Relaxed surfaces of PdTe2Cs4Cl2 (Cmmm)

Miller indices refer to the conventional cell with roughly a = 8.3 Å, b = 20.0 Å, c = 4.1 Å. A slab's termination, or an adsorbate's site, needn't be the most stable one. Unless it was free, the lattice is the bulk crystal's, which may come from another functional.

A (110) slab (8 Cl, 16 Cs, 4 Pd and 8 Te atoms), relaxed in r2SCAN+rVV10 with the first 14 atoms held:
36
Lattice="8.1453 0 0 0 10.6132 0 0 0 31.5009" pbc="T T F"
Cs 0 0.237 13.196
Cs 4.073 0.237 13.196
Te 2.036 3.839 13.581
Te 6.109 3.839 13.581
Cs 0 7.044 14.789
Cs 4.073 7.044 14.789
Cl 2.036 10.054 15.75
Cl 6.109 10.054 15.75
Cs 0 2.45 16.712
Cs 4.073 2.45 16.712
Te 2.036 5.655 17.92
Te 6.109 5.655 17.92
Cs 0 9.257 18.305
Cs 4.073 9.257 18.305
Cl 2.036 7.822 8.126
Cs 0.05 10.18 9.339
Cs 4.022 10.18 9.339
Cs 0.07 6.014 10.277
Cs 4.002 6.014 10.277
Te 2.036 2.573 10.371
Te 6.109 2.608 10.353
Cl 6.109 8.477 11.58
Pd 4.074 3.213 11.98
Pd 8.144 3.213 11.98
Cl 2.036 8.377 12.001
Cl 6.109 1.117 19.5
Pd 0.001 6.281 19.521
Pd 4.072 6.281 19.521
Cl 2.036 1.017 19.921
Te 2.036 6.886 21.148
Te 6.109 6.921 21.13
Cs 4.143 3.481 21.224
Cs 8.075 3.481 21.224
Cs 4.123 9.927 22.161
Cs 8.095 9.927 22.161
Cl 6.109 1.672 23.374

A (110) slab (4 Cl, 8 Cs, 2 Pd and 4 Te atoms), relaxed in r2SCAN+rVV10 with the first 7 atoms held:
18
Lattice="4.0726 0 0 0 10.6132 0 0 0 30.2933" pbc="T T F"
Cs 0 7.044 12.62
Cl 2.036 10.054 13.581
Cs 0 2.45 14.543
Te 2.036 5.655 15.75
Cs 0 9.257 16.136
Cl 2.036 1.023 17.362
Pd 0 6.329 17.362
Cs 0 6.131 8.242
Te 2.036 2.865 8.636
Cl 2.036 8.087 10.015
Pd 0 3.481 10.244
Cs 0 0.14 10.716
Te 2.036 3.912 11.841
Cs 0 3.397 18.374
Te 2.036 7.034 19.022
Cs 0 10.42 19.94
Cl 2.036 2.528 21.097
Cs 0 5.184 21.649

A (010) slab (8 Cl, 16 Cs, 4 Pd and 8 Te atoms), relaxed in r2SCAN+rVV10 with the first 24 atoms held:
36
Lattice="8.1453 0 0 0 8.1961 0 0 0 35.9603" pbc="T T F"
Pd 0 0 13.085
Pd 4.073 0 13.085
Te 2.036 1.747 13.085
Te 6.109 1.747 13.085
Te 2.036 6.45 13.085
Te 6.109 6.45 13.085
Cs 0 4.098 15.575
Cs 4.073 4.098 15.575
Cs 0 0 16.259
Cs 4.073 0 16.259
Cl 2.036 2.049 17.98
Cl 6.109 2.049 17.98
Cl 2.036 6.147 17.98
Cl 6.109 6.147 17.98
Cs 0 4.098 19.701
Cs 4.073 4.098 19.701
Cs 0 0 20.385
Cs 4.073 0 20.385
Te 2.036 2.351 22.875
Te 6.109 2.351 22.875
Pd 0 4.098 22.875
Pd 4.073 4.098 22.875
Te 2.036 5.845 22.875
Te 6.109 5.845 22.875
Cl 2.036 2.4 8.757
Cl 6.109 5.796 8.757
Cs 0 0 9.77
Cs 4.073 0 9.77
Cs 0 4.098 10.806
Cs 4.073 4.098 10.806
Cs 0 0 25.155
Cs 4.073 0 25.155
Cs 0 4.098 26.191
Cs 4.073 4.098 26.191
Cl 6.109 1.698 27.203
Cl 2.036 6.498 27.203

A (130) slab (12 Cl, 24 Cs, 6 Pd and 12 Te atoms), relaxed in r2SCAN+rVV10 with the first 24 atoms held:
54
Lattice="8.1453 0 0 0 15.716 0 0 0 31.837" pbc="T T F"
Cs 0 4.434 13.296
Cs 4.073 4.434 13.296
Cl 2.036 1.759 13.366
Cl 6.109 1.759 13.366
Cs 0 14.8 13.436
Cs 4.073 14.8 13.436
Te 2.036 11.457 14.83
Te 6.109 11.457 14.83
Cs 0 8.066 15.314
Cs 4.073 8.066 15.314
Cl 2.036 4.965 15.918
Cl 6.109 4.965 15.918
Pd 0 12.823 15.918
Pd 4.073 12.823 15.918
Cs 0 1.864 16.523
Cs 4.073 1.864 16.523
Te 2.036 14.189 17.006
Te 6.109 14.189 17.006
Cs 0 10.846 18.401
Cs 4.073 10.846 18.401
Cs 0 5.496 18.541
Cs 4.073 5.496 18.541
Cl 2.036 8.171 18.471
Cl 6.109 8.171 18.471
Cs 0.687 7.778 8.05
Cs 0.156 13.743 8.157
Cl 1.569 10.94 8.624
Te 6.105 5.046 9.707
Te 2.052 4.885 9.854
Cs 4.118 1.715 10.436
Cs 8.129 1.821 10.515
Cl 6.156 14.377 10.58
Cl 2.042 14.683 10.609
Pd 4.062 6.422 10.733
Pd 8.139 6.367 10.83
Cs 3.938 10.974 11.187
Cs 8.124 10.922 11.646
Te 6.088 7.764 11.816
Te 2.043 7.702 11.952
Te 6.116 2.228 19.885
Te 2.015 2.166 20.021
Cs 4.051 14.725 20.191
Cs 8.011 14.672 20.65
Pd 4.066 3.563 21.007
Pd 8.135 3.508 21.104
Cl 6.114 10.963 21.227
Cs 4.057 8.109 21.322
Cl 2.084 11.269 21.257
Cs 0.046 8.215 21.401
Te 6.125 5.045 21.983
Te 2.033 4.885 22.13
Cl 5.641 14.706 23.213
Cs 4.229 11.903 23.68
Cs 4.76 2.152 23.787

A (201) slab (8 Cl, 16 Cs, 4 Pd and 8 Te atoms), relaxed in r2SCAN+rVV10 with the first 18 atoms held:
36
Lattice="11.3678 0 0 5.4951 9.9515 0 0 0 25.4726" pbc="T T F"
Te 9.809 2.642 11.079
Cs 2.163 1.235 11.292
Cs 5.716 3.332 11.292
Cl 2.766 4.945 11.292
Pd 8.45 4.945 11.292
Cs 11.183 6.558 11.292
Cs 14.736 8.655 11.292
Cl 11.197 9.921 11.292
Te 7.091 7.248 11.505
Te 8.35 5.114 13.967
Cs 7.782 1.176 14.181
Cl 4.243 2.441 14.181
Cs 12.072 3.707 14.181
Cs 4.257 5.804 14.181
Pd 6.991 7.417 14.181
Cl 12.675 7.417 14.181
Cs 9.724 9.03 14.181
Te 5.631 9.72 14.394
Cs 7.168 0.805 8.076
Cs 12.694 4.065 8.076
Te 11.265 0.174 8.259
Cl 4.148 2.298 8.438
Cl 12.846 7.431 8.438
Cs 4.857 6.186 8.496
Cs 9.1 8.69 8.496
Pd 9.96 2.385 8.576
Te 8.615 4.665 8.62
Pd 11.353 0.025 16.897
Te 6.825 7.697 16.852
Cl 5.797 0.112 17.035
Cs 6.341 3.672 16.977
Cl 13.962 4.931 17.035
Cs 10.584 6.176 16.977
Te 10.048 2.236 17.213
Cs 2.777 1.606 17.397
Cs 14.115 8.297 17.397
